Relaxed point defects in MoS2 (P63/mmc)

Each is one defect in a periodic cell, named by the atoms that it adds and removes. Nearby atoms may have rearranged, and its site needn't be the most stable one. Unless it was free, the lattice is the bulk crystal's, which may come from another functional.

One interstitial W atom (Mo18S36W, charge +4, atomic moments summing to 3.7 μB), relaxed in r2SCAN+rVV10:
55
Lattice="9.5191 0 0 4.7595 8.2438 0 0 0 12.4342" pbc="T T T"
S 1.57 0.919 1.644
S 4.762 0.924 1.6
S 7.952 0.921 1.638
S 3.17 3.68 1.598
S 6.357 3.681 1.589
S 9.522 3.681 1.624
S 4.762 6.447 1.635
S 7.939 6.424 1.625
S 11.106 6.424 1.627
Mo 3.189 1.853 3.146
Mo 6.326 1.855 3.145
Mo 4.76 4.569 3.143
Mo 9.516 1.864 3.207
Mo 7.927 4.587 3.171
Mo 11.107 4.588 3.174
Mo 6.361 7.325 3.207
Mo 9.517 7.342 3.175
Mo 12.674 7.327 3.206
S 1.611 0.943 4.722
S 4.765 0.95 4.709
S 7.913 0.944 4.722
S 3.193 3.673 4.707
S 6.332 3.67 4.706
S 9.521 3.693 4.734
S 4.762 6.4 4.723
S 7.946 6.419 4.734
S 11.099 6.421 4.735
S 3.179 1.859 7.685
S 6.332 1.861 7.687
S 9.516 1.88 7.697
S 4.756 4.588 7.687
S 7.946 4.61 7.715
S 11.086 4.607 7.714
S 6.366 7.336 7.698
S 9.514 7.331 7.711
S 12.667 7.337 7.698
Mo 4.761 0.938 9.245
Mo 1.605 0.953 9.214
Mo 7.917 0.955 9.213
Mo 3.171 3.692 9.247
Mo 6.351 3.693 9.249
Mo 4.762 6.416 9.213
Mo 9.519 3.711 9.277
Mo 7.952 6.425 9.275
Mo 11.089 6.427 9.274
S 9.516 1.833 10.785
S 3.172 1.856 10.793
S 6.339 1.856 10.795
S 4.756 4.599 10.797
S 7.921 4.599 10.831
S 11.108 4.6 10.822
S 6.326 7.359 10.782
S 9.516 7.357 10.82
S 12.708 7.361 10.777
W 9.519 0.018 12.427

One interstitial W atom (Mo18S36W, charge +2, atomic moments summing to 1.8 μB), relaxed in r2SCAN+rVV10:
55
Lattice="9.5191 0 0 4.7595 8.2438 0 0 0 12.4342" pbc="T T T"
S 1.567 0.853 1.648
S 4.765 0.907 1.584
S 7.966 0.916 1.633
S 3.175 3.665 1.574
S 6.362 3.669 1.575
S 9.532 3.654 1.604
S 7.941 6.409 1.617
S 11.124 6.412 1.604
S 4.816 6.461 1.642
Mo 3.188 1.837 3.125
Mo 6.333 1.838 3.131
Mo 4.761 4.559 3.124
Mo 11.116 4.573 3.148
Mo 9.524 1.847 3.202
Mo 7.946 4.57 3.155
Mo 6.391 7.295 3.245
Mo 9.531 7.319 3.156
Mo 12.687 7.315 3.19
S 1.623 0.934 4.732
S 4.768 0.929 4.693
S 7.915 0.927 4.718
S 3.195 3.656 4.69
S 6.339 3.655 4.691
S 9.536 3.676 4.724
S 4.759 6.375 4.729
S 7.986 6.384 4.745
S 11.111 6.401 4.72
S 3.167 1.843 7.707
S 6.292 1.86 7.683
S 9.52 1.869 7.698
S 4.742 4.568 7.703
S 7.939 4.589 7.736
S 11.083 4.588 7.738
S 6.363 7.317 7.71
S 9.51 7.314 7.735
S 12.655 7.31 7.696
Mo 1.591 0.928 9.237
Mo 7.887 0.949 9.182
Mo 4.754 6.397 9.226
Mo 4.747 0.924 9.272
Mo 3.162 3.671 9.279
Mo 6.332 3.674 9.272
Mo 9.517 3.685 9.304
Mo 7.945 6.406 9.297
Mo 11.09 6.406 9.302
S 3.154 1.832 10.823
S 6.337 1.834 10.81
S 9.462 1.782 10.785
S 4.746 4.59 10.824
S 6.313 7.329 10.795
S 9.513 7.337 10.844
S 12.711 7.392 10.778
S 7.916 4.575 10.853
S 11.103 4.579 10.854
W 14.276 8.241 12.431

One interstitial W atom (Mo18S36W), relaxed in r2SCAN+rVV10:
55
Lattice="9.5191 0 0 4.7595 8.2438 0 0 0 12.4342" pbc="T T T"
W 3.005 1.92 0.424
S 7.884 0.929 1.633
S 6.327 3.686 1.642
S 9.538 3.652 1.645
S 7.911 6.419 1.649
S 11.076 6.437 1.627
S 1.523 0.829 1.669
S 4.656 0.985 1.665
S 3.215 3.741 1.668
S 4.753 6.411 1.668
Mo 9.475 1.796 3.193
Mo 6.316 1.862 3.191
Mo 4.769 4.595 3.246
Mo 7.93 4.572 3.181
Mo 11.101 4.621 3.197
Mo 9.482 7.315 3.205
Mo 12.654 7.337 3.188
Mo 3.104 1.861 3.343
Mo 6.329 7.286 3.253
S 7.891 0.913 4.749
S 9.512 3.653 4.736
S 1.522 0.889 4.801
S 4.751 0.915 4.763
S 3.152 3.722 4.8
S 6.372 3.667 4.766
S 4.714 6.427 4.784
S 7.945 6.385 4.769
S 11.088 6.437 4.755
S 3.209 1.819 7.634
S 6.405 1.831 7.663
S 9.517 1.833 7.664
S 4.819 4.585 7.657
S 7.96 4.57 7.692
S 11.1 4.588 7.661
S 6.368 7.286 7.657
S 9.55 7.285 7.664
S 12.714 7.319 7.694
Mo 1.59 0.89 9.161
Mo 4.83 0.885 9.175
Mo 7.964 0.913 9.245
Mo 3.205 3.697 9.157
Mo 6.376 3.653 9.239
Mo 9.551 3.654 9.237
Mo 4.793 6.401 9.234
Mo 7.961 6.409 9.238
Mo 11.131 6.399 9.241
S 3.213 1.824 10.634
S 6.358 1.809 10.784
S 9.576 1.811 10.785
S 4.765 4.557 10.774
S 7.958 4.57 10.797
S 11.152 4.55 10.781
S 6.371 7.342 10.775
S 9.549 7.33 10.784
S 12.718 7.314 10.798

One interstitial W atom (Mo18S36W, charge -2), loosely relaxed in r2SCAN+rVV10:
55
Lattice="9.5191 0 0 4.7595 8.2438 0 0 0 12.4342" pbc="T T T"
W 3.15 1.83 0.44
S 1.538 0.899 1.616
S 4.786 0.922 1.624
S 3.185 3.701 1.614
S 6.329 3.661 1.645
S 7.934 0.938 1.662
S 9.542 3.665 1.659
S 4.772 6.412 1.657
S 7.94 6.438 1.661
S 11.102 6.413 1.654
Mo 6.345 1.839 3.217
Mo 9.493 1.839 3.238
Mo 4.756 4.585 3.216
Mo 7.925 4.576 3.186
Mo 11.088 4.597 3.242
Mo 6.333 7.309 3.234
Mo 9.523 7.305 3.241
Mo 12.684 7.323 3.199
Mo 3.163 1.818 3.327
S 1.55 0.901 4.785
S 4.781 0.901 4.779
S 7.915 0.899 4.772
S 3.167 3.687 4.778
S 6.357 3.675 4.761
S 9.497 3.678 4.768
S 4.734 6.413 4.771
S 7.93 6.394 4.764
S 11.127 6.427 4.779
S 3.178 1.831 7.632
S 6.385 1.849 7.651
S 9.494 1.846 7.656
S 4.803 4.589 7.656
S 7.942 4.577 7.697
S 11.072 4.591 7.657
S 6.345 7.291 7.653
S 9.525 7.286 7.652
S 12.697 7.326 7.689
Mo 1.558 0.894 9.157
Mo 4.807 0.889 9.15
Mo 7.938 0.926 9.234
Mo 3.178 3.71 9.155
Mo 6.355 3.658 9.238
Mo 9.532 3.654 9.241
Mo 4.774 6.405 9.232
Mo 7.936 6.424 9.238
Mo 11.103 6.405 9.226
S 3.184 1.83 10.663
S 6.32 1.813 10.78
S 9.549 1.808 10.785
S 4.741 4.559 10.778
S 7.937 4.581 10.8
S 11.135 4.566 10.78
S 12.693 7.323 10.791
S 6.343 7.355 10.78
S 9.528 7.351 10.775

One interstitial W atom (Mo18S36W, charge -4), loosely relaxed in r2SCAN+rVV10:
55
Lattice="9.5191 0 0 4.7595 8.2438 0 0 0 12.4342" pbc="T T T"
W 3.15 1.817 0.458
S 1.468 0.855 1.527
S 4.851 0.886 1.548
S 3.191 3.751 1.549
S 6.348 3.667 1.644
S 7.929 0.949 1.683
S 9.532 3.663 1.653
S 4.777 6.401 1.679
S 7.939 6.425 1.656
S 11.104 6.409 1.681
Mo 3.168 1.827 3.233
Mo 6.342 1.869 3.249
Mo 4.786 4.564 3.244
Mo 7.933 4.58 3.209
Mo 12.688 7.325 3.206
Mo 9.499 1.861 3.258
Mo 11.079 4.574 3.251
Mo 6.358 7.295 3.257
Mo 9.501 7.298 3.255
S 1.595 0.921 4.76
S 4.745 0.917 4.761
S 7.918 0.899 4.785
S 3.171 3.652 4.76
S 6.367 3.679 4.792
S 9.5 3.675 4.787
S 4.74 6.412 4.784
S 7.931 6.394 4.785
S 11.125 6.421 4.78
S 3.176 1.833 7.633
S 6.34 7.291 7.644
S 9.484 1.848 7.652
S 6.384 1.856 7.651
S 4.802 4.593 7.659
S 7.942 4.582 7.7
S 11.069 4.593 7.659
S 9.523 7.285 7.65
S 12.69 7.326 7.689
Mo 1.55 0.89 9.147
Mo 4.802 0.887 9.144
Mo 7.932 0.923 9.235
Mo 3.174 3.711 9.15
Mo 6.358 3.665 9.241
Mo 9.532 3.655 9.245
Mo 4.772 6.413 9.233
Mo 7.931 6.431 9.236
Mo 11.097 6.406 9.228
S 3.17 1.825 10.707
S 6.31 1.817 10.779
S 9.555 1.804 10.788
S 4.737 4.563 10.776
S 7.94 4.588 10.802
S 11.137 4.561 10.785
S 12.689 7.325 10.8
S 6.346 7.369 10.785
S 9.518 7.361 10.78

One interstitial W atom (Mo18S36W, charge +6), relaxed in r2SCAN+rVV10:
55
Lattice="9.5191 0 0 4.7595 8.2438 0 0 0 12.4342" pbc="T T T"
W 9.431 0.015 0.005
S 4.826 6.345 1.442
S 1.636 0.876 1.463
S 4.758 0.893 1.498
S 7.86 0.969 1.452
S 3.179 3.638 1.493
S 6.36 3.652 1.477
S 9.532 3.67 1.497
S 7.966 6.38 1.504
S 11.088 6.377 1.496
Mo 3.187 1.812 3.041
Mo 6.331 1.823 3.035
Mo 9.527 1.818 3.011
Mo 4.77 4.536 3.03
Mo 12.702 7.302 2.982
Mo 7.93 4.549 3.054
Mo 11.117 4.553 3.051
Mo 6.38 7.285 3.051
Mo 9.523 7.31 3.059
S 1.587 0.896 4.587
S 4.771 0.913 4.613
S 7.949 0.887 4.567
S 3.197 3.644 4.606
S 6.343 3.639 4.614
S 9.531 3.62 4.597
S 4.76 6.397 4.576
S 7.942 6.39 4.623
S 11.151 6.41 4.59
S 3.149 1.803 7.809
S 6.369 1.801 7.833
S 4.758 4.568 7.806
S 7.935 4.573 7.816
S 11.078 4.569 7.806
S 6.334 7.314 7.83
S 9.503 7.292 7.812
S 12.692 7.322 7.846
S 9.5 1.809 7.851
Mo 1.591 0.909 9.39
Mo 4.753 0.896 9.365
Mo 7.925 0.907 9.436
Mo 3.16 3.655 9.354
Mo 6.351 3.657 9.372
Mo 9.514 3.673 9.393
Mo 4.76 6.372 9.378
Mo 7.936 6.395 9.388
Mo 11.09 6.393 9.38
S 3.177 1.827 10.912
S 6.304 1.829 10.927
S 4.745 4.537 10.917
S 7.917 4.571 10.945
S 11.105 4.568 10.925
S 9.511 7.314 10.924
S 9.53 1.89 10.985
S 12.65 7.247 10.962
S 6.354 7.289 10.963

One interstitial W atom (Mo18S36W, charge -3, atomic moments summing to 0.8 μB), relaxed in r2SCAN+rVV10:
55
Lattice="9.5191 0 0 4.7595 8.2438 0 0 0 12.4342" pbc="T T T"
W 3.153 1.832 0.447
S 1.496 0.878 1.56
S 4.822 0.906 1.586
S 3.189 3.731 1.586
S 7.933 0.944 1.673
S 6.338 3.666 1.65
S 9.534 3.667 1.657
S 4.773 6.412 1.668
S 7.938 6.431 1.659
S 11.099 6.412 1.671
Mo 6.344 1.851 3.231
Mo 4.767 4.58 3.229
Mo 7.928 4.579 3.201
Mo 6.346 7.305 3.247
Mo 12.684 7.325 3.203
Mo 3.161 1.82 3.273
Mo 9.495 1.853 3.25
Mo 11.08 4.585 3.251
Mo 9.507 7.304 3.253
S 1.571 0.914 4.772
S 4.758 0.912 4.769
S 7.916 0.9 4.779
S 3.167 3.666 4.767
S 6.357 3.676 4.776
S 9.495 3.677 4.781
S 4.737 6.415 4.777
S 7.926 6.395 4.777
S 11.122 6.425 4.782
S 3.179 1.83 7.632
S 6.386 1.851 7.65
S 6.345 7.29 7.648
S 9.492 1.845 7.653
S 4.804 4.589 7.657
S 7.944 4.578 7.697
S 11.073 4.591 7.658
S 9.526 7.284 7.651
S 12.696 7.325 7.689
Mo 4.807 0.887 9.147
Mo 1.556 0.891 9.151
Mo 7.937 0.924 9.234
Mo 3.178 3.708 9.153
Mo 6.358 3.659 9.239
Mo 9.533 3.652 9.242
Mo 4.775 6.406 9.232
Mo 7.936 6.426 9.236
Mo 11.102 6.405 9.227
S 3.18 1.823 10.685
S 6.317 1.814 10.78
S 9.554 1.804 10.786
S 4.741 4.559 10.777
S 7.94 4.582 10.8
S 11.138 4.563 10.781
S 12.693 7.323 10.794
S 6.346 7.36 10.781
S 9.526 7.354 10.777

One interstitial W atom (Mo18S36W, charge -1, atomic moments summing to 0.8 μB), loosely relaxed in r2SCAN+rVV10:
55
Lattice="9.5191 0 0 4.7595 8.2438 0 0 0 12.4342" pbc="T T T"
W 3.076 1.847 0.433
S 1.492 0.863 1.637
S 7.893 0.931 1.649
S 4.726 0.956 1.644
S 3.185 3.703 1.643
S 6.317 3.671 1.647
S 11.081 6.425 1.637
S 9.524 3.66 1.657
S 4.744 6.407 1.661
S 7.913 6.431 1.657
Mo 6.325 1.849 3.214
Mo 9.469 1.814 3.217
Mo 4.75 4.588 3.23
Mo 7.914 4.577 3.186
Mo 11.086 4.609 3.216
Mo 6.31 7.305 3.236
Mo 9.498 7.316 3.219
Mo 12.658 7.331 3.197
Mo 3.133 1.836 3.336
S 1.53 0.899 4.791
S 4.76 0.906 4.776
S 7.896 0.906 4.769
S 3.149 3.704 4.787
S 6.354 3.677 4.767
S 9.494 3.669 4.752
S 4.717 6.42 4.777
S 7.924 6.397 4.762
S 11.096 6.43 4.767
S 3.204 1.827 7.633
S 6.406 1.842 7.656
S 9.518 1.84 7.66
S 4.823 4.589 7.656
S 7.962 4.574 7.694
S 11.097 4.589 7.658
S 6.369 7.29 7.655
S 9.548 7.286 7.657
S 12.717 7.322 7.69
Mo 1.586 0.894 9.16
Mo 4.829 0.889 9.162
Mo 7.962 0.919 9.238
Mo 3.204 3.705 9.156
Mo 6.377 3.656 9.238
Mo 9.553 3.655 9.238
Mo 4.795 6.405 9.233
Mo 7.96 6.417 9.237
Mo 11.127 6.403 9.231
S 3.212 1.833 10.651
S 6.35 1.811 10.781
S 9.573 1.809 10.783
S 4.765 4.56 10.776
S 7.959 4.575 10.799
S 11.155 4.561 10.779
S 6.369 7.349 10.778
S 9.55 7.341 10.779
S 12.716 7.318 10.792

One interstitial W atom (Mo18S36W, charge +1, atomic moments summing to 0.9 μB), relaxed in r2SCAN+rVV10:
55
Lattice="9.5191 0 0 4.7595 8.2438 0 0 0 12.4342" pbc="T T T"
S 4.759 0.907 1.575
S 8 0.915 1.645
S 9.522 3.648 1.611
S 3.168 3.663 1.573
S 6.358 3.669 1.574
S 7.924 6.417 1.614
S 11.123 6.42 1.604
S 4.794 6.471 1.644
S 1.514 0.87 1.664
Mo 3.184 1.832 3.125
Mo 6.331 1.831 3.125
Mo 4.754 4.562 3.123
Mo 11.105 4.578 3.149
Mo 9.518 1.869 3.247
Mo 7.942 4.579 3.156
Mo 6.379 7.302 3.249
Mo 9.522 7.323 3.151
Mo 12.673 7.313 3.205
S 1.627 0.935 4.746
S 4.766 0.928 4.689
S 7.901 0.927 4.733
S 3.19 3.657 4.686
S 6.335 3.654 4.684
S 9.528 3.706 4.741
S 4.755 6.373 4.733
S 7.978 6.391 4.744
S 11.094 6.401 4.725
S 3.184 1.843 7.702
S 6.3 1.853 7.684
S 9.523 1.87 7.695
S 4.75 4.538 7.687
S 7.944 4.589 7.743
S 11.088 4.587 7.742
S 6.377 7.317 7.694
S 9.512 7.316 7.739
S 12.651 7.309 7.681
Mo 1.605 0.931 9.222
Mo 7.898 0.942 9.179
Mo 4.76 6.375 9.181
Mo 4.756 0.921 9.277
Mo 3.173 3.665 9.278
Mo 6.337 3.664 9.271
Mo 9.524 3.682 9.305
Mo 7.947 6.413 9.303
Mo 11.093 6.412 9.302
S 3.155 1.824 10.823
S 6.354 1.827 10.814
S 9.484 1.773 10.784
S 4.756 4.595 10.816
S 6.278 7.328 10.782
S 12.765 7.374 10.763
S 7.92 4.575 10.853
S 11.111 4.581 10.855
S 9.519 7.337 10.852
W 9.517 -0.001 12.431

One interstitial W atom (Mo18S36W, charge +3, atomic moments summing to 2.8 μB), relaxed in r2SCAN+rVV10:
55
Lattice="9.5191 0 0 4.7595 8.2438 0 0 0 12.4342" pbc="T T T"
S 1.588 0.914 1.623
S 4.777 0.919 1.579
S 7.959 0.919 1.626
S 3.186 3.675 1.576
S 6.371 3.677 1.567
S 9.538 3.675 1.598
S 4.777 6.439 1.616
S 7.954 6.419 1.599
S 11.123 6.42 1.602
Mo 3.204 1.848 3.125
Mo 6.341 1.851 3.126
Mo 4.775 4.564 3.122
Mo 7.944 4.583 3.145
Mo 11.123 4.583 3.147
Mo 9.534 7.335 3.148
Mo 9.531 1.858 3.184
Mo 6.377 7.32 3.182
Mo 12.689 7.323 3.184
S 1.626 0.936 4.705
S 4.777 0.939 4.692
S 7.927 0.937 4.709
S 3.205 3.667 4.69
S 6.349 3.666 4.69
S 9.537 3.685 4.714
S 4.777 6.394 4.707
S 7.962 6.411 4.714
S 11.112 6.412 4.717
S 3.166 1.868 7.703
S 6.316 1.87 7.706
S 9.501 1.886 7.713
S 4.741 4.595 7.706
S 7.929 4.614 7.73
S 11.072 4.614 7.73
S 6.351 7.343 7.711
S 9.501 7.341 7.729
S 12.652 7.345 7.715
Mo 1.589 0.957 9.236
Mo 7.9 0.96 9.238
Mo 4.747 6.422 9.237
Mo 4.744 0.945 9.272
Mo 3.155 3.697 9.273
Mo 6.334 3.698 9.275
Mo 9.502 3.716 9.298
Mo 7.937 6.429 9.294
Mo 11.073 6.432 9.296
S 9.5 1.841 10.804
S 3.155 1.86 10.819
S 6.324 1.861 10.821
S 4.74 4.605 10.822
S 11.092 4.605 10.845
S 6.319 7.36 10.794
S 9.501 7.361 10.842
S 12.689 7.366 10.799
S 7.907 4.603 10.853
W 9.521 0.019 12.427

One interstitial W atom (Mo18S36W, charge +5, atomic moments summing to 2.8 μB), relaxed in r2SCAN+rVV10:
55
Lattice="9.5191 0 0 4.7595 8.2438 0 0 0 12.4342" pbc="T T T"
S 1.584 0.931 1.649
S 4.778 0.944 1.62
S 7.964 0.939 1.649
S 3.187 3.702 1.618
S 6.373 3.703 1.61
S 9.539 3.705 1.644
S 7.957 6.444 1.648
S 11.121 6.445 1.651
S 4.78 6.466 1.657
Mo 3.201 1.873 3.163
Mo 6.344 1.875 3.165
Mo 9.531 1.884 3.22
Mo 4.775 4.589 3.167
Mo 7.941 4.607 3.196
Mo 11.124 4.608 3.197
Mo 6.376 7.345 3.227
Mo 12.688 7.348 3.227
Mo 9.533 7.365 3.2
S 1.625 0.967 4.73
S 4.78 0.976 4.722
S 7.933 0.968 4.733
S 3.208 3.692 4.721
S 6.35 3.69 4.722
S 9.539 3.711 4.747
S 4.779 6.424 4.737
S 7.963 6.442 4.75
S 11.117 6.445 4.752
S 3.161 1.835 7.668
S 6.315 1.838 7.67
S 9.499 1.856 7.684
S 4.739 4.569 7.674
S 7.928 4.589 7.698
S 11.07 4.588 7.699
S 6.345 7.312 7.688
S 9.499 7.304 7.698
S 12.654 7.313 7.69
Mo 1.59 0.932 9.193
Mo 4.745 0.916 9.22
Mo 7.901 0.934 9.193
Mo 3.154 3.671 9.223
Mo 6.337 3.673 9.224
Mo 4.747 6.396 9.201
Mo 9.503 3.692 9.254
Mo 7.935 6.405 9.254
Mo 11.077 6.408 9.257
S 3.157 1.835 10.769
S 6.321 1.837 10.772
S 9.498 1.814 10.762
S 4.739 4.575 10.776
S 7.905 4.577 10.81
S 11.091 4.579 10.802
S 6.314 7.34 10.772
S 9.5 7.337 10.8
S 12.694 7.348 10.773
W 9.521 0.021 12.427

One interstitial W atom (Mo18S36W, charge +3, atomic moments summing to 2.8 μB), relaxed in HSE06:
55
Lattice="9.5191 0 0 4.7595 8.2438 0 0 0 12.4342" pbc="T T T"
S 1.578 0.911 1.637
S 4.773 0.919 1.602
S 7.962 0.915 1.638
S 3.181 3.676 1.6
S 6.368 3.678 1.592
S 9.533 3.676 1.623
S 4.773 6.448 1.63
S 7.95 6.419 1.624
S 11.118 6.42 1.627
Mo 3.196 1.846 3.118
Mo 6.341 1.849 3.119
Mo 4.772 4.57 3.115
Mo 7.94 4.583 3.147
Mo 11.118 4.583 3.148
Mo 9.528 7.335 3.149
Mo 9.526 1.856 3.177
Mo 6.371 7.321 3.176
Mo 12.686 7.324 3.178
S 1.622 0.936 4.68
S 4.774 0.943 4.666
S 7.923 0.938 4.684
S 3.205 3.665 4.664
S 6.343 3.665 4.665
S 9.532 3.684 4.692
S 4.773 6.395 4.682
S 7.956 6.412 4.692
S 11.109 6.413 4.694
S 3.169 1.867 7.726
S 6.322 1.868 7.728
S 9.505 1.885 7.738
S 4.746 4.596 7.728
S 6.355 7.342 7.736
S 12.656 7.344 7.74
S 7.935 4.615 7.755
S 11.073 4.614 7.756
S 9.505 7.337 7.754
Mo 1.592 0.956 9.242
Mo 7.907 0.959 9.244
Mo 4.752 6.424 9.243
Mo 4.749 0.945 9.271
Mo 3.16 3.697 9.272
Mo 6.338 3.697 9.273
Mo 9.506 3.71 9.305
Mo 7.937 6.431 9.301
Mo 11.082 6.434 9.302
S 9.505 1.832 10.79
S 3.16 1.86 10.794
S 6.328 1.861 10.797
S 4.745 4.604 10.797
S 7.91 4.602 10.828
S 11.097 4.604 10.821
S 6.316 7.364 10.782
S 9.505 7.361 10.818
S 12.7 7.369 10.784
W 9.52 0.019 12.427

One interstitial W atom (Mo18S36W, charge +2, atomic moments summing to 1.9 μB), relaxed in HSE06:
55
Lattice="9.5191 0 0 4.7595 8.2438 0 0 0 12.4342" pbc="T T T"
S 4.764 0.905 1.607
S 7.969 0.909 1.648
S 3.174 3.664 1.598
S 6.363 3.668 1.599
S 9.531 3.651 1.629
S 7.938 6.409 1.643
S 11.123 6.411 1.63
S 1.56 0.846 1.663
S 4.814 6.469 1.657
Mo 3.182 1.832 3.118
Mo 6.336 1.835 3.124
Mo 4.762 4.564 3.116
Mo 11.114 4.571 3.149
Mo 9.524 1.841 3.195
Mo 7.944 4.568 3.157
Mo 6.386 7.296 3.241
Mo 9.529 7.318 3.157
Mo 12.689 7.315 3.185
S 1.622 0.933 4.708
S 4.767 0.932 4.666
S 7.914 0.926 4.692
S 3.197 3.653 4.662
S 6.336 3.653 4.665
S 9.535 3.671 4.7
S 4.757 6.373 4.706
S 7.984 6.382 4.721
S 11.111 6.4 4.697
S 3.168 1.844 7.731
S 6.294 1.861 7.706
S 9.521 1.87 7.722
S 4.743 4.573 7.727
S 6.364 7.318 7.735
S 12.656 7.31 7.72
S 7.942 4.591 7.763
S 11.081 4.59 7.765
S 9.511 7.312 7.762
Mo 1.59 0.929 9.242
Mo 7.892 0.948 9.186
Mo 4.754 6.403 9.232
Mo 4.749 0.925 9.271
Mo 3.164 3.673 9.279
Mo 6.333 3.675 9.271
Mo 9.516 3.679 9.311
Mo 7.941 6.409 9.304
Mo 11.097 6.411 9.309
S 3.156 1.833 10.798
S 6.34 1.835 10.784
S 9.464 1.775 10.771
S 4.747 4.593 10.799
S 7.915 4.575 10.828
S 11.104 4.58 10.829
S 6.309 7.336 10.78
S 9.514 7.339 10.82
S 12.718 7.398 10.764
W 14.277 8.242 12.431

One interstitial W atom (Mo18S36W, charge +1, atomic moments summing to 0.9 μB), relaxed in HSE06:
55
Lattice="9.5191 0 0 4.7595 8.2438 0 0 0 12.4342" pbc="T T T"
S 4.757 0.905 1.598
S 9.52 3.646 1.636
S 3.164 3.663 1.596
S 6.358 3.669 1.597
S 7.921 6.417 1.638
S 11.12 6.419 1.628
S 1.501 0.863 1.678
S 8.005 0.912 1.658
S 4.793 6.477 1.657
Mo 3.175 1.827 3.115
Mo 6.334 1.829 3.115
Mo 4.753 4.567 3.114
Mo 11.102 4.578 3.149
Mo 9.515 1.866 3.243
Mo 7.939 4.578 3.157
Mo 6.376 7.301 3.245
Mo 9.519 7.322 3.15
Mo 12.674 7.314 3.196
S 1.625 0.934 4.722
S 4.763 0.931 4.659
S 7.898 0.925 4.707
S 3.19 3.654 4.656
S 6.33 3.653 4.656
S 9.527 3.705 4.718
S 4.751 6.372 4.707
S 7.976 6.391 4.72
S 11.094 6.402 4.7
S 3.184 1.842 7.728
S 6.302 1.853 7.707
S 9.527 1.871 7.721
S 4.752 4.539 7.71
S 6.38 7.319 7.72
S 12.653 7.309 7.705
S 7.948 4.591 7.771
S 11.088 4.589 7.771
S 9.515 7.313 7.768
Mo 1.604 0.93 9.232
Mo 7.903 0.942 9.182
Mo 4.763 6.378 9.184
Mo 4.759 0.922 9.277
Mo 3.176 3.666 9.279
Mo 6.339 3.665 9.271
Mo 9.525 3.677 9.314
Mo 7.944 6.415 9.312
Mo 11.104 6.416 9.312
S 12.777 7.381 10.75
S 3.158 1.825 10.8
S 6.357 1.827 10.789
S 9.485 1.766 10.77
S 4.758 4.598 10.792
S 7.92 4.574 10.83
S 11.114 4.581 10.831
S 6.273 7.332 10.769
S 9.521 7.339 10.829
W 9.518 -0.001 12.431

One interstitial W atom (Mo18S36W), loosely relaxed in HSE06:
55
Lattice="9.5191 0 0 4.7595 8.2438 0 0 0 12.4342" pbc="T T T"
W 3 1.917 0.445
S 11.074 6.435 1.65
S 1.521 0.829 1.68
S 7.881 0.926 1.654
S 4.647 0.987 1.687
S 9.536 3.649 1.666
S 3.211 3.731 1.683
S 6.321 3.683 1.664
S 4.75 6.409 1.689
S 7.907 6.418 1.67
Mo 9.473 1.793 3.187
Mo 6.312 1.856 3.186
Mo 4.763 4.594 3.24
Mo 7.926 4.57 3.177
Mo 11.1 4.618 3.191
Mo 6.325 7.288 3.247
Mo 9.48 7.319 3.198
Mo 12.652 7.335 3.185
Mo 3.098 1.861 3.333
S 4.746 0.915 4.736
S 7.887 0.912 4.721
S 6.368 3.664 4.736
S 9.51 3.652 4.706
S 7.943 6.384 4.738
S 11.083 6.436 4.726
S 1.519 0.888 4.773
S 3.15 3.721 4.773
S 4.712 6.425 4.755
S 3.213 1.821 7.661
S 6.407 1.832 7.692
S 9.522 1.833 7.691
S 4.821 4.586 7.683
S 7.964 4.571 7.717
S 11.106 4.589 7.687
S 6.372 7.29 7.684
S 9.554 7.289 7.691
S 12.718 7.319 7.721
Mo 1.6 0.895 9.171
Mo 4.828 0.891 9.186
Mo 7.969 0.915 9.247
Mo 3.209 3.693 9.165
Mo 6.379 3.655 9.24
Mo 9.556 3.655 9.237
Mo 4.799 6.402 9.236
Mo 7.965 6.412 9.239
Mo 11.133 6.399 9.243
S 3.216 1.828 10.644
S 6.362 1.811 10.763
S 9.579 1.813 10.763
S 4.768 4.557 10.754
S 7.962 4.572 10.771
S 11.156 4.551 10.759
S 6.375 7.344 10.755
S 9.552 7.331 10.763
S 12.722 7.315 10.773

One interstitial W atom (Mo18S36W, charge -1, atomic moments summing to 0.8 μB), loosely relaxed in HSE06:
55
Lattice="9.5191 0 0 4.7595 8.2438 0 0 0 12.4342" pbc="T T T"
W 3.074 1.835 0.454
S 1.487 0.861 1.646
S 7.891 0.928 1.671
S 4.719 0.958 1.665
S 3.183 3.687 1.659
S 6.313 3.667 1.668
S 9.522 3.658 1.677
S 4.74 6.402 1.68
S 7.911 6.431 1.676
S 11.081 6.422 1.659
Mo 6.323 1.844 3.21
Mo 9.468 1.813 3.211
Mo 4.746 4.585 3.223
Mo 7.911 4.576 3.18
Mo 11.086 4.604 3.209
Mo 6.306 7.305 3.227
Mo 9.499 7.318 3.211
Mo 12.658 7.329 3.193
Mo 3.13 1.833 3.325
S 7.896 0.905 4.74
S 6.351 3.675 4.737
S 9.493 3.669 4.721
S 4.716 6.417 4.747
S 7.922 6.397 4.73
S 11.093 6.427 4.737
S 1.528 0.898 4.763
S 4.758 0.904 4.75
S 3.147 3.7 4.76
S 3.206 1.83 7.661
S 6.406 1.844 7.684
S 9.522 1.842 7.688
S 4.824 4.591 7.684
S 7.965 4.577 7.719
S 11.101 4.591 7.685
S 6.372 7.295 7.684
S 9.549 7.291 7.685
S 12.719 7.324 7.717
Mo 1.595 0.901 9.17
Mo 4.825 0.896 9.171
Mo 7.965 0.923 9.24
Mo 3.206 3.702 9.167
Mo 6.379 3.659 9.241
Mo 9.556 3.657 9.24
Mo 4.799 6.407 9.236
Mo 7.962 6.42 9.239
Mo 11.128 6.405 9.234
S 3.216 1.837 10.665
S 6.352 1.813 10.76
S 9.575 1.812 10.763
S 4.766 4.562 10.756
S 7.961 4.578 10.773
S 11.158 4.563 10.758
S 9.551 7.345 10.757
S 12.718 7.321 10.768
S 6.372 7.352 10.758
